Relaxed structures from a DFT study of Si on C's site near the interface of SiO2 on the polar faces of 4H-SiC

They can include metastable forms and reference structures, such as a clean host or a free molecule. Learned potentials proposed many of the starting structures, and made any amorphous part.

A periodic cell (C90H8O63Si121, charge +4), relaxed in r2SCAN:
282
Lattice="11.0972 0 0 -0.4268 11.089 0 -0.8096 0.6209 25.9901" pbc="T T T"
C 4.055 4.634 0.467
C 4.926 1.632 0.605
C 3.177 7.622 0.58
C 10.85 0.1 0.714
C 7.967 1.033 0.673
C 1.884 2.381 0.713
C 10.009 3.033 0.74
C 7.028 3.882 0.726
C 0.951 5.271 0.657
C 9.209 6.032 0.739
C 6.178 6.849 0.654
C 8.291 9.015 0.657
C 5.305 9.809 0.733
C 2.319 10.558 0.706
C 0.19 8.282 0.75
Si 2.763 5.872 1.139
Si 3.623 2.906 1.186
Si 7.03 10.317 1.211
Si 1.45 0.655 1.323
Si 6.581 2.174 1.292
Si 5.734 5.13 1.258
Si 7.846 7.343 1.327
Si 4.883 8.083 1.281
Si 1.901 8.826 1.289
Si 9.981 9.504 1.341
Si 4.028 11.043 1.308
Si 0.586 3.558 1.356
Si 8.73 4.293 1.354
Si -0.221 6.62 1.423
Si 9.63 1.352 1.458
C 3.621 2.903 3.114
C 2.746 5.839 3.093
C 7.05 10.295 3.136
C 1.459 0.662 3.207
C 6.604 2.152 3.179
C 0.619 3.603 3.232
C 8.738 4.351 3.227
C 5.731 5.103 3.163
C 7.887 7.307 3.203
C 4.891 8.053 3.165
C 1.896 8.795 3.178
C 10.007 9.513 3.227
C 4.038 11.027 3.2
C 9.602 1.38 3.297
C -0.221 6.563 3.257
Si 6.198 0.433 3.777
Si 3.166 1.194 3.772
Si 5.31 3.381 3.803
Si 2.341 4.123 3.792
Si 7.438 5.585 3.831
Si 4.451 6.332 3.794
Si 1.502 7.073 3.826
Si 6.592 8.568 3.8
Si 3.6 9.274 3.783
Si 0.623 10.025 3.843
Si 0.208 1.889 3.891
Si 8.3 2.627 3.859
Si 10.444 4.834 3.867
Si 9.583 7.808 3.872
Si 8.731 10.746 3.867
C 6.219 0.425 5.663
C 3.157 1.196 5.67
C 8.302 2.631 5.746
C 5.318 3.374 5.717
C 2.347 4.122 5.714
C 10.448 4.842 5.748
C 7.446 5.59 5.728
C 4.457 6.333 5.707
C 1.49 7.065 5.725
C 6.594 8.557 5.711
C 3.598 9.251 5.668
C 0.625 10.024 5.749
C 0.201 1.891 5.773
C 9.588 7.801 5.755
C 8.73 10.748 5.757
Si 4.043 11.013 6.062
Si 5.736 5.103 6.343
Si 7.87 7.318 6.35
Si 4.891 8.055 6.335
Si 1.48 0.66 6.374
Si 9.579 1.393 6.371
Si 6.594 2.142 6.354
Si 3.621 2.892 6.36
Si 0.645 3.621 6.37
Si 8.736 4.358 6.359
Si 2.763 5.84 6.368
Si -0.216 6.566 6.36
Si 1.899 8.786 6.363
Si 10.015 9.526 6.382
Si 7.022 10.268 6.36
C 8.751 4.37 8.241
C 5.73 5.106 8.238
C -0.223 6.561 8.24
C 7.864 7.332 8.236
Si 4.026 11.053 8.24
C 1.446 0.685 8.283
C 9.57 1.401 8.252
C 6.633 2.178 8.256
C 3.603 2.923 8.28
C 0.651 3.623 8.257
C 2.752 5.85 8.274
C 4.883 8.032 8.257
C 1.856 8.741 8.273
C 10.02 9.535 8.276
C 7.043 10.285 8.278
Si 9.172 6.104 8.841
Si 7.886 0.934 8.949
Si 10.048 3.111 8.864
Si 7.041 3.89 8.853
Si 4.03 4.644 8.938
Si 1.052 5.339 8.925
Si 6.19 6.794 8.91
Si 3.176 7.555 8.949
Si 0.167 8.252 8.918
Si 8.335 9.023 8.924
Si -0.697 11.271 8.926
Si 1.914 2.405 8.953
Si 2.088 10.417 9.034
Si 4.98 1.903 9.089
Si 5.511 9.584 9.061
C 10.052 3.103 10.726
C 6.989 3.859 10.705
C 9.158 6.127 10.689
C 4.035 4.623 10.843
C 1.048 5.349 10.834
C 6.164 6.833 10.8
C 3.187 7.575 10.849
C 0.186 8.293 10.806
C 8.299 9.051 10.81
C -0.675 11.283 10.814
C 7.877 0.935 10.854
C 1.913 2.416 10.855
C 5.337 9.762 10.889
C 2.287 10.512 10.875
C 4.898 1.704 10.96
Si 8.735 4.366 11.142
Si 5.767 5.096 11.434
Si -0.264 6.562 11.438
Si 7.881 7.304 11.431
Si 10.017 9.554 11.438
Si 1.45 0.702 11.471
Si 9.589 1.445 11.501
Si 6.628 2.192 11.537
Si 0.6 3.633 11.495
Si 2.752 5.849 11.5
Si 4.889 8.039 11.539
Si 1.877 8.784 11.492
Si 7.047 10.3 11.51
Si 4.011 11.018 11.525
Si 3.586 2.933 11.578
C 8.741 4.339 12.863
C 1.473 0.688 13.306
C 5.817 5.085 13.303
C -0.289 6.54 13.33
C 7.9 7.276 13.314
C 1.868 8.793 13.346
C 10.016 9.566 13.296
C 6.633 2.187 13.445
C 0.564 3.635 13.435
C 2.779 5.864 13.395
C 4.917 8.055 13.449
C 7.025 10.287 13.372
C 4.018 10.983 13.423
C 9.589 1.461 13.466
C 3.579 2.935 13.513
Si 7.637 5.445 13.848
Si 10.194 4.806 13.9
Si 9.593 7.825 13.897
Si 0.611 10.056 13.944
Si 6.168 0.436 14.025
Si 3.16 1.158 14.018
Si 8.362 2.894 13.951
Si 5.349 3.425 14.03
Si 4.548 6.298 13.983
Si 1.412 7.072 13.959
Si 6.663 8.531 14.019
Si 8.735 10.79 13.989
Si 0.227 1.892 14.051
Si 2.235 4.209 14.105
Si 3.548 9.217 14.095
C 8.724 4.426 15.194
H 1.24 7.139 15.403
O 9.536 7.961 15.518
O 6.024 0.421 15.622
O 2.961 1.021 15.634
O 5.52 3.642 15.645
O 4.793 6.165 15.596
O 6.992 8.571 15.636
O 0.656 10.233 15.576
O 8.736 10.528 15.606
O 0.446 1.687 15.693
O 1.959 4.499 15.699
O 3.313 8.94 15.69
Si 8.487 9.019 16.195
Si 1.53 0.56 16.283
H 8.705 4.472 16.28
Si 5.176 4.923 16.591
O 2.424 6.753 17.125
Si 6.222 0.742 17.194
H 10.446 1.841 17.197
Si 2.374 5.138 17.154
Si 3.071 8.245 17.168
O 7.459 1.774 17.299
O 3.854 4.563 17.437
O 6.259 5.297 17.712
O 4.893 1.456 17.788
O 4.544 8.168 17.804
O 8.752 8.973 17.753
O 1.65 0.437 17.872
O 6.086 10.393 17.889
O 10.012 1.534 18.001
O 2.085 9.123 18.093
Si 8.591 2.164 18.394
O 1.471 4.567 18.362
O 8.706 3.787 18.505
O 8.942 6.489 18.705
Si 5.573 9.059 18.667
Si 8.38 7.985 18.982
Si 1.463 10.332 18.978
O 6.769 8.06 19.081
Si 4.555 2.216 19.188
O 2.988 2.592 19.296
Si 5.882 5.044 19.318
O 5.482 3.488 19.454
Si 8.701 5.082 19.486
O 0.033 10.02 19.642
Si 1.872 3.679 19.677
O 8.113 1.468 19.777
H 4.831 5.938 19.795
O 4.822 9.55 19.994
O 0.527 2.968 20.235
O 7.241 5.229 20.175
O 2.473 10.668 20.216
O 4.952 1.159 20.338
O 9.033 8.584 20.321
O 9.817 4.875 20.629
Si 4.032 10.757 20.69
Si 10.069 9.715 20.816
O 2.426 4.64 20.895
Si 8.646 1.183 21.267
Si -0.531 3.603 21.295
O 9.237 11.01 21.312
O 9.485 2.497 21.736
O 1.051 6.719 21.729
O -0.229 9.073 22.081
O 7.344 0.929 22.224
Si 1.626 5.259 22.157
O 4.499 10.642 22.245
O 0.375 4.249 22.513
Si 0.195 7.67 22.709
Si 5.613 11.507 23.045
O 9.955 6.823 23.159
O 2.498 5.534 23.509
O 5.23 1.551 23.845
O 1.129 7.925 24.028
O 8.812 4.462 24.071
O 4.104 3.703 24.188
O 3.952 8.18 24.236
O 2.603 1.597 24.329
O 9.769 2.025 24.287
O 5.089 5.976 24.28
O 6.717 8.209 24.252
O 2.412 10.119 24.302
O 8.718 10.354 24.295
O 6.152 10.627 24.296
O 0.001 11.218 24.291
Si 9.58 5.872 24.377
Si 3.674 5.18 24.548
Si 4.063 2.205 24.695
Si 2.448 8.558 24.7
Si 5.334 7.502 24.758
Si 7.324 9.656 24.777
Si 1.503 11.317 24.838
Si 9.635 11.609 24.824
Si 8.795 3.109 24.99
O 7.441 2.127 25.291
O -0.125 5.73 25.269
O 8.579 6.763 25.34
H 0.983 3.026 25.607
H 6.25 4.505 25.621
H -0.654 8.845 25.646
H 4.46 10.442 25.63

A periodic cell (C90H8O63Si121, charge +2, net moment 2 μB), relaxed in r2SCAN:
282
Lattice="11.0972 0 0 -0.4268 11.089 0 -0.8096 0.6209 25.9901" pbc="T T T"
C 4.059 4.635 0.474
C 4.924 1.633 0.613
C 3.17 7.62 0.593
C 10.843 0.103 0.727
C 7.958 1.035 0.698
C 1.88 2.38 0.723
C 7.031 3.888 0.741
C 0.964 5.293 0.695
C 6.164 6.855 0.663
C 8.279 9.015 0.669
C 5.3 9.81 0.747
C 2.312 10.555 0.719
C 10.009 3.043 0.758
C 9.184 6.055 0.782
C 0.177 8.28 0.764
Si 2.753 5.854 1.135
Si 3.621 2.903 1.187
Si 7.033 10.313 1.218
Si 1.448 0.655 1.328
Si 6.59 2.175 1.297
Si 5.736 5.127 1.259
Si 7.852 7.319 1.322
Si 4.88 8.076 1.284
Si 1.888 8.813 1.291
Si 9.978 9.494 1.341
Si 4.027 11.04 1.313
Si 0.598 3.572 1.354
Si 8.734 4.308 1.361
Si -0.227 6.587 1.41
Si 9.628 1.357 1.461
C 3.617 2.906 3.12
C 2.747 5.84 3.102
C 7.042 10.298 3.147
C 1.453 0.663 3.214
C 6.595 2.155 3.191
C 0.616 3.605 3.24
C 8.733 4.352 3.24
C 5.728 5.106 3.171
C 7.876 7.312 3.212
C 4.885 8.056 3.172
C 1.89 8.795 3.183
C 9.999 9.514 3.233
C 4.031 11.03 3.209
C 9.596 1.383 3.305
C -0.226 6.566 3.266
Si 6.194 0.432 3.78
Si 3.159 1.196 3.773
Si 5.307 3.383 3.805
Si 2.336 4.126 3.793
Si 7.436 5.589 3.831
Si 4.447 6.332 3.793
Si 1.492 7.067 3.821
Si 6.591 8.566 3.8
Si 3.596 9.27 3.78
Si 0.616 10.023 3.84
Si 0.202 1.893 3.89
Si 8.296 2.63 3.861
Si 10.442 4.838 3.868
Si 9.58 7.801 3.865
Si 8.727 10.746 3.867
C 6.21 0.424 5.674
C 3.148 1.201 5.673
C 5.312 3.376 5.723
C 2.342 4.126 5.721
C 7.442 5.592 5.734
C 4.455 6.335 5.713
C 1.487 7.068 5.729
C 6.591 8.56 5.718
C 3.594 9.25 5.667
C 0.192 1.896 5.777
C 8.293 2.632 5.754
C 10.443 4.845 5.755
C 9.584 7.803 5.757
C 0.621 10.027 5.751
C 8.726 10.751 5.762
Si 4.026 11.012 6.056
Si 5.732 5.106 6.345
Si 7.867 7.321 6.35
Si 4.89 8.057 6.339
Si 1.469 0.666 6.371
Si 9.571 1.395 6.371
Si 6.584 2.142 6.355
Si 3.614 2.896 6.36
Si 0.639 3.626 6.37
Si 8.73 4.36 6.359
Si 2.761 5.846 6.367
Si -0.22 6.571 6.357
Si 1.897 8.79 6.356
Si 10.011 9.527 6.38
Si 7.02 10.268 6.367
C 8.744 4.368 8.245
C 5.73 5.102 8.242
C -0.22 6.57 8.242
C 7.867 7.331 8.239
Si 4.041 11.04 8.236
C 1.428 0.696 8.284
C 9.56 1.404 8.255
C 6.614 2.16 8.261
C 3.596 2.928 8.285
C 0.645 3.631 8.259
C 2.751 5.859 8.278
C 4.893 8.026 8.261
C 1.876 8.761 8.271
C 10.027 9.536 8.278
C 7.067 10.277 8.284
Si 9.169 6.109 8.838
Si 7.88 0.928 8.946
Si 10.042 3.114 8.862
Si 7.03 3.886 8.852
Si 4.026 4.651 8.934
Si 1.05 5.347 8.921
Si 6.188 6.797 8.905
Si 3.186 7.566 8.943
Si 0.173 8.266 8.913
Si 8.34 9.028 8.919
Si 10.389 11.278 8.922
Si 1.902 2.415 8.95
Si 2.069 10.451 9.024
Si 4.954 1.911 9.096
Si 5.511 9.603 9.052
C 10.053 3.101 10.726
C 6.992 3.855 10.706
C 9.164 6.124 10.689
C 4.037 4.623 10.844
C 1.052 5.349 10.833
C 6.17 6.83 10.802
C 3.196 7.577 10.847
C 0.194 8.296 10.804
C 8.306 9.049 10.813
C -0.673 11.283 10.814
C 7.877 0.93 10.857
C 1.912 2.418 10.856
C 5.343 9.762 10.898
C 2.294 10.521 10.866
C 4.895 1.704 10.961
Si 8.74 4.362 11.136
Si 5.773 5.095 11.427
Si -0.258 6.562 11.428
Si 7.888 7.301 11.422
Si 10.021 9.55 11.431
Si 1.453 0.7 11.464
Si 9.589 1.44 11.493
Si 6.633 2.186 11.528
Si 0.601 3.633 11.488
Si 2.758 5.851 11.491
Si 4.902 8.04 11.529
Si 1.888 8.783 11.478
Si 7.05 10.289 11.505
Si 4.024 11.008 11.514
Si 3.587 2.933 11.573
C 8.74 4.343 12.859
C 1.475 0.689 13.305
C 5.817 5.085 13.302
C -0.285 6.542 13.325
C 7.903 7.277 13.312
C 1.876 8.798 13.337
C 10.02 9.567 13.294
C 6.633 2.186 13.441
C 0.565 3.636 13.435
C 2.782 5.866 13.391
C 4.921 8.054 13.449
C 7.031 10.287 13.375
C 4.021 10.985 13.421
C 9.59 1.462 13.466
C 3.579 2.935 13.512
Si 7.64 5.445 13.838
Si 8.365 2.891 13.939
Si 10.197 4.804 13.889
Si 1.417 7.074 13.944
Si 9.598 7.823 13.887
Si 0.617 10.054 13.932
Si 6.172 0.432 14.013
Si 3.164 1.155 14.006
Si 0.229 1.889 14.04
Si 5.352 3.422 14.018
Si 4.553 6.298 13.973
Si 6.669 8.529 14.011
Si 8.739 10.787 13.981
Si 2.239 4.208 14.092
Si 3.556 9.217 14.08
C 8.727 4.424 15.187
H 1.247 7.146 15.389
O 9.543 7.957 15.512
O 6.031 0.42 15.616
O 2.964 1.022 15.629
O 5.518 3.636 15.64
O 4.792 6.165 15.592
O 6.997 8.567 15.634
O 0.664 10.227 15.57
O 8.745 10.526 15.605
O 0.444 1.681 15.691
O 1.971 4.497 15.694
O 3.321 8.945 15.684
Si 8.494 9.015 16.183
Si 1.534 0.556 16.271
H 8.709 4.47 16.273
Si 5.18 4.921 16.578
Si 2.382 5.138 17.143
O 2.431 6.754 17.123
Si 6.222 0.74 17.183
H 10.425 1.801 17.157
Si 3.077 8.247 17.155
O 7.453 1.777 17.307
O 3.862 4.567 17.438
O 6.266 5.295 17.701
O 8.758 8.964 17.744
O 4.888 1.447 17.782
O 4.547 8.171 17.802
O 1.653 0.429 17.864
O 6.091 10.395 17.887
O 10.009 1.528 17.985
O 2.092 9.118 18.092
Si 8.594 2.157 18.394
O 1.479 4.573 18.354
O 8.711 3.779 18.512
O 8.944 6.481 18.705
Si 5.578 9.06 18.663
Si 8.387 7.981 18.974
Si 1.47 10.329 18.975
O 6.775 8.06 19.076
Si 4.556 2.212 19.179
O 2.992 2.598 19.291
Si 5.886 5.038 19.303
O 5.493 3.48 19.436
Si 8.705 5.075 19.491
O 0.044 10.016 19.649
Si 1.876 3.689 19.674
O 8.126 1.456 19.778
H 4.833 5.928 19.782
O 4.831 9.552 19.991
O 0.53 2.973 20.22
O 7.24 5.225 20.168
O 2.485 10.668 20.208
O 4.956 1.16 20.33
O 9.043 8.577 20.31
O 9.819 4.867 20.634
Si 4.042 10.758 20.695
Si 10.079 9.701 20.825
O 2.429 4.648 20.887
Si 8.653 1.172 21.273
Si -0.521 3.598 21.299
O 9.24 10.996 21.308
O 9.5 2.485 21.727
O 1.042 6.708 21.736
O -0.227 9.052 22.084
O 7.344 0.927 22.216
Si 1.636 5.257 22.167
O 4.512 10.646 22.244
O 0.397 4.229 22.505
Si 0.188 7.65 22.736
Si 5.618 11.515 23.062
O 9.955 6.809 23.181
O 2.517 5.534 23.501
O 5.223 1.568 23.828
O 1.132 7.913 24.037
O 8.822 4.464 24.079
O 4.092 3.702 24.193
O 3.94 8.175 24.242
O 6.688 8.235 24.244
O 2.61 1.584 24.334
O 9.77 2.033 24.295
O 5.087 5.98 24.283
O 2.393 10.112 24.305
O 8.709 10.367 24.301
O 6.156 10.649 24.31
O -0.005 11.227 24.301
Si 9.583 5.879 24.434
Si 3.676 5.181 24.57
Si 4.063 2.205 24.712
Si 2.442 8.554 24.726
Si 5.328 7.505 24.777
Si 7.319 9.66 24.799
Si 9.628 11.62 24.845
Si 1.496 11.313 24.858
Si 8.796 3.12 25.012
O 7.446 2.136 25.298
O -0.106 5.671 25.268
O 8.55 6.765 25.338
H 0.982 3.021 25.618
H 6.257 4.511 25.636
H 4.456 10.442 25.644
H -0.666 8.847 25.659

A periodic cell (C90H8O63Si121), relaxed in r2SCAN:
282
Lattice="11.0972 0 0 -0.4268 11.089 0 -0.8096 0.6209 25.9901" pbc="T T T"
C 4.063 4.638 0.479
C 4.928 1.636 0.617
C 3.172 7.623 0.601
C 10.844 0.107 0.733
C 7.96 1.038 0.705
C 1.883 2.382 0.728
C 7.036 3.893 0.745
C 0.972 5.3 0.708
C 6.164 6.859 0.67
C 8.28 9.019 0.673
C 2.314 10.558 0.725
C 10.013 3.049 0.764
C 9.184 6.063 0.796
C 0.178 8.284 0.771
C 5.303 9.813 0.752
Si 2.754 5.853 1.148
Si 3.624 2.904 1.2
Si 7.037 10.314 1.233
Si 1.451 0.659 1.341
Si 6.596 2.179 1.308
Si 5.74 5.129 1.27
Si 7.855 7.317 1.331
Si 4.883 8.079 1.298
Si 1.889 8.815 1.305
Si 4.032 11.041 1.327
Si 0.605 3.577 1.362
Si 8.738 4.316 1.37
Si -0.226 6.583 1.416
Si 9.982 9.495 1.352
Si 9.63 1.362 1.471
C 3.619 2.91 3.122
C 2.75 5.845 3.106
C 7.044 10.303 3.15
C 1.454 0.667 3.218
C 6.597 2.161 3.192
C 0.618 3.608 3.243
C 8.736 4.356 3.244
C 5.73 5.11 3.174
C 7.876 7.317 3.217
C 4.886 8.061 3.178
C 1.894 8.8 3.191
C 10.001 9.518 3.237
C 4.033 11.036 3.211
C 9.598 1.387 3.308
C -0.224 6.57 3.27
Si 6.198 0.435 3.795
Si 3.163 1.198 3.791
Si 5.308 3.385 3.816
Si 2.338 4.129 3.803
Si 7.438 5.593 3.84
Si 4.449 6.337 3.805
Si 1.494 7.071 3.832
Si 6.592 8.569 3.813
Si 3.6 9.279 3.801
Si 0.205 1.895 3.901
Si 8.297 2.634 3.87
Si 10.444 4.842 3.876
Si 9.582 7.803 3.874
Si 0.619 10.026 3.854
Si 8.728 10.748 3.878
C 6.214 0.428 5.67
C 3.15 1.206 5.676
C 5.311 3.378 5.725
C 2.34 4.133 5.721
C 7.442 5.595 5.736
C 4.455 6.338 5.715
C 1.488 7.074 5.731
C 6.591 8.564 5.722
C 3.598 9.261 5.679
C 0.193 1.899 5.78
C 8.295 2.636 5.754
C 10.443 4.848 5.756
C 9.585 7.807 5.76
C 0.624 10.031 5.756
C 8.729 10.753 5.765
Si 4.037 11.03 6.103
Si 1.473 0.671 6.39
Si 9.57 1.397 6.379
Si 6.585 2.141 6.364
Si 3.61 2.901 6.373
Si 0.638 3.629 6.375
Si 8.73 4.362 6.366
Si 5.731 5.106 6.354
Si 2.76 5.852 6.375
Si -0.219 6.575 6.365
Si 7.866 7.325 6.359
Si 4.888 8.061 6.358
Si 1.904 8.797 6.375
Si 10.015 9.531 6.392
Si 7.021 10.274 6.383
C 8.745 4.37 8.247
C 5.735 5.092 8.243
C -0.225 6.566 8.244
C 7.87 7.326 8.241
C 1.403 0.696 8.291
C 9.548 1.402 8.258
C 6.621 2.171 8.259
C 3.587 2.96 8.286
C 0.641 3.632 8.259
C 2.749 5.871 8.279
C 4.908 7.994 8.266
C 1.862 8.752 8.277
C 10.032 9.529 8.282
C 7.085 10.261 8.288
Si 4.036 11.029 8.264
Si 7.026 3.875 8.843
Si 9.166 6.109 8.833
Si 7.863 0.92 8.93
Si 1.903 2.409 8.938
Si 10.036 3.111 8.855
Si 4.018 4.653 8.921
Si 1.05 5.349 8.914
Si 6.178 6.791 8.893
Si 3.187 7.578 8.931
Si 0.182 8.268 8.906
Si 8.338 9.035 8.908
Si 10.389 11.281 8.913
Si 4.932 1.89 9.046
Si 5.478 9.619 9.016
Si 2.1 10.464 9.004
C 10.049 3.097 10.723
C 6.99 3.853 10.703
C 9.163 6.119 10.688
C 4.034 4.624 10.839
C 1.051 5.346 10.831
C 6.17 6.824 10.8
C 3.193 7.58 10.845
C 0.19 8.29 10.806
C 8.304 9.043 10.812
C -0.681 11.279 10.814
C 7.868 0.924 10.85
C 4.888 1.701 10.949
C 1.908 2.411 10.852
C 5.34 9.755 10.899
C 2.28 10.516 10.875
Si 8.735 4.357 11.127
Si 5.772 5.092 11.412
Si -0.26 6.56 11.417
Si 7.884 7.298 11.408
Si 10.016 9.544 11.419
Si 1.451 0.685 11.454
Si 9.58 1.43 11.475
Si 6.618 2.179 11.502
Si 3.592 2.925 11.548
Si 0.602 3.625 11.474
Si 2.76 5.853 11.476
Si 4.907 8.044 11.511
Si 1.883 8.79 11.467
Si 7.038 10.276 11.487
Si 4.019 11.002 11.481
C 8.738 4.339 12.852
C 1.467 0.686 13.306
C 5.814 5.08 13.298
C -0.287 6.536 13.321
C 7.9 7.273 13.309
C 1.871 8.79 13.337
C 10.017 9.562 13.291
C 6.628 2.181 13.43
C 0.562 3.632 13.433
C 2.779 5.861 13.387
C 4.918 8.048 13.448
C 7.03 10.283 13.37
C 4.018 10.982 13.415
C 9.585 1.458 13.461
C 3.576 2.931 13.504
Si 7.636 5.441 13.826
Si 8.359 2.884 13.922
Si 10.194 4.799 13.878
Si 1.415 7.069 13.934
Si 9.596 7.818 13.874
Si 0.615 10.048 13.922
Si 6.167 0.427 13.993
Si 3.162 1.149 13.99
Si 0.223 1.883 14.028
Si 5.348 3.415 14
Si 4.55 6.295 13.959
Si 6.664 8.527 13.999
Si 8.734 10.783 13.967
Si 2.241 4.201 14.075
Si 3.554 9.217 14.062
C 8.725 4.417 15.179
H 1.245 7.13 15.381
O 9.542 7.95 15.507
O 6.037 0.421 15.608
O 2.961 1.026 15.623
O 5.512 3.624 15.632
O 4.782 6.157 15.589
O 6.995 8.564 15.632
O 0.665 10.22 15.569
O 8.744 10.525 15.6
O 0.432 1.674 15.691
O 1.982 4.488 15.691
O 3.324 8.947 15.681
Si 8.493 9.012 16.164
Si 1.533 0.553 16.253
H 8.706 4.464 16.265
Si 5.179 4.91 16.559
H 10.408 1.76 17.114
Si 2.392 5.133 17.129
O 2.44 6.749 17.131
Si 3.08 8.245 17.139
Si 6.217 0.746 17.166
O 7.447 1.782 17.314
O 3.87 4.562 17.442
O 6.267 5.283 17.689
O 8.758 8.964 17.732
O 4.885 1.459 17.77
O 4.546 8.173 17.802
O 6.079 10.407 17.891
O 1.229 11.513 17.853
O 10.012 1.535 17.969
O 2.096 9.109 18.092
O 1.487 4.576 18.349
Si 8.598 2.156 18.388
O 8.712 3.778 18.525
O 8.944 6.483 18.71
Si 5.576 9.066 18.655
Si 8.388 7.988 18.961
Si 1.475 10.328 18.961
O 6.776 8.067 19.07
Si 4.553 2.215 19.169
O 2.988 2.596 19.297
Si 5.879 5.04 19.286
O 5.483 3.484 19.446
Si 8.699 5.078 19.494
O 0.053 10.016 19.649
Si 1.876 3.695 19.669
O 8.142 1.453 19.775
H 4.831 5.936 19.763
O 4.835 9.548 19.994
O 0.524 2.986 20.213
O 7.23 5.231 20.161
O 2.491 10.669 20.198
O 4.962 1.158 20.314
O 9.044 8.585 20.299
O 9.808 4.873 20.643
Si 4.047 10.76 20.689
Si 10.086 9.699 20.823
O 2.431 4.65 20.887
Si 8.659 1.171 21.275
Si -0.522 3.604 21.301
O 9.25 10.997 21.307
O 9.504 2.485 21.725
O 1.043 6.705 21.739
O -0.227 9.042 22.079
O 7.345 0.929 22.208
Si 1.643 5.257 22.173
O 4.515 10.657 22.238
O 0.403 4.226 22.503
Si 0.19 7.645 22.747
Si 5.62 11.522 23.067
O 9.959 6.805 23.188
O 2.526 5.532 23.501
O 5.223 1.578 23.82
O 1.14 7.913 24.037
O 8.834 4.463 24.079
O 4.091 3.704 24.193
O 3.938 8.178 24.246
O 6.679 8.246 24.244
O 2.618 1.58 24.335
O 9.774 2.036 24.297
O 5.085 5.987 24.282
O 2.386 10.112 24.306
O 8.708 10.375 24.302
O 6.161 10.655 24.305
O -0.003 11.235 24.305
Si 9.587 5.881 24.454
Si 3.679 5.183 24.586
Si 4.066 2.209 24.725
Si 2.444 8.558 24.744
Si 5.327 7.51 24.792
Si 7.32 9.665 24.812
Si 1.497 11.316 24.873
Si 9.63 11.625 24.86
Si 8.803 3.124 25.024
O 7.452 2.14 25.298
O -0.097 5.667 25.268
O 8.542 6.764 25.337
H 0.987 3.02 25.624
H 6.264 4.515 25.641
H 4.459 10.444 25.65
H -0.663 8.852 25.667
